Relaxed structures: Fm-3m Pt(110) on P-3m1 HfTe2(0001)

5 cells of Pt(110) on 4 of HfTe2(0001), with [001] along [11-20]; the film is strained by +0.7% and −1.3% in the plane and +0.6% along its normal. The learned potential PET-MAD placed the film on the substrate, for up to three pairs of terminations. DFT then relaxed up to 6 Å on each side of the interface, with the rest of the substrate held and the rest of the film rigid, and the same atoms of each slab alone.

The interface (Hf8Pt45Te16), relaxed in r2SCAN+rVV10:
69
Lattice="3.9641 0 0 0 13.7319 0 0 0 38.4" pbc="T T F"
Te 1.979 1.141 7.485
Te 3.961 4.574 7.485
Te 1.979 8.008 7.485
Te 3.961 11.44 7.485
Hf 1.978 3.424 9.239
Hf 3.96 6.857 9.239
Hf 1.978 10.29 9.239
Hf 3.96 13.723 9.239
Te 3.96 2.288 10.986
Te 1.978 5.721 10.986
Te 3.96 9.154 10.986
Te 1.978 12.587 10.986
Te 1.95 1.081 14.158
Te 3.932 4.713 14.23
Te 3.934 11.373 14.204
Te 1.946 7.971 14.498
Hf 1.949 3.421 15.791
Hf 3.931 13.677 15.915
Hf 1.952 10.429 16.007
Hf 3.926 6.838 16.238
Te 3.931 2.276 17.5
Te 3.934 9.303 17.786
Te 1.947 12.668 17.822
Te 1.943 5.435 17.885
Pt 3.911 13.257 19.75
Pt 3.913 5.129 19.811
Pt 3.911 2.326 20.016
Pt 3.911 7.814 19.97
Pt 3.91 10.543 20.078
Pt 1.928 0.919 21.193
Pt 1.928 3.717 21.218
Pt 1.929 6.439 21.273
Pt 1.928 9.173 21.33
Pt 1.928 11.945 21.253
Pt 3.909 2.316 22.648
Pt 3.909 13.326 22.637
Pt 3.909 5.046 22.667
Pt 3.909 7.798 22.699
Pt 3.909 10.585 22.732
Pt 1.926 0.955 24.052
Pt 1.927 3.693 24.06
Pt 1.927 6.433 24.073
Pt 1.927 9.19 24.095
Pt 1.927 11.956 24.073
Pt 3.909 2.328 25.463
Pt 3.909 5.074 25.463
Pt 3.909 7.82 25.463
Pt 3.909 10.567 25.463
Pt 3.909 13.313 25.463
Pt 1.927 0.953 26.834
Pt 1.927 3.7 26.834
Pt 1.927 6.446 26.834
Pt 1.927 9.193 26.834
Pt 1.927 11.939 26.834
Pt 3.91 2.326 28.222
Pt 3.91 5.072 28.222
Pt 3.91 7.819 28.222
Pt 3.91 10.565 28.222
Pt 3.91 13.311 28.222
Pt 1.931 0.95 29.727
Pt 1.931 3.696 29.727
Pt 1.931 6.442 29.727
Pt 1.931 9.189 29.727
Pt 1.931 11.935 29.727
Pt 3.915 2.321 30.907
Pt 3.915 5.068 30.907
Pt 3.915 7.814 30.907
Pt 3.915 10.561 30.907
Pt 3.915 13.307 30.907

The strained slab of Fm-3m Pt(110) alone (Pt45), relaxed in r2SCAN+rVV10:
45
Lattice="3.9641 0 0 0 13.7319 0 0 0 24" pbc="T T F"
Pt 3.908 2.33 6.587
Pt 3.908 5.077 6.587
Pt 3.908 7.823 6.587
Pt 3.908 10.569 6.587
Pt 3.908 13.315 6.587
Pt 1.925 0.959 7.757
Pt 1.925 3.705 7.757
Pt 1.925 6.451 7.758
Pt 1.925 9.198 7.759
Pt 1.925 11.944 7.758
Pt 3.904 2.335 9.259
Pt 3.904 5.081 9.259
Pt 3.904 7.828 9.259
Pt 3.904 10.575 9.259
Pt 3.904 13.321 9.259
Pt 1.921 0.964 10.611
Pt 1.921 3.71 10.612
Pt 1.921 6.457 10.612
Pt 1.921 9.203 10.612
Pt 1.921 11.95 10.612
Pt 3.903 2.338 12.008
Pt 3.903 5.085 12.008
Pt 3.903 7.831 12.008
Pt 3.903 10.577 12.008
Pt 3.903 13.324 12.008
Pt 1.921 0.964 13.379
Pt 1.921 3.71 13.379
Pt 1.921 6.457 13.379
Pt 1.921 9.203 13.379
Pt 1.921 11.95 13.379
Pt 3.904 2.336 14.767
Pt 3.904 5.083 14.767
Pt 3.904 7.829 14.767
Pt 3.904 10.576 14.767
Pt 3.904 13.322 14.767
Pt 1.926 0.96 16.272
Pt 1.926 3.707 16.272
Pt 1.926 6.453 16.272
Pt 1.926 9.2 16.272
Pt 1.926 11.946 16.272
Pt 3.909 2.332 17.451
Pt 3.909 5.079 17.451
Pt 3.909 7.825 17.451
Pt 3.909 10.571 17.451
Pt 3.909 13.318 17.451
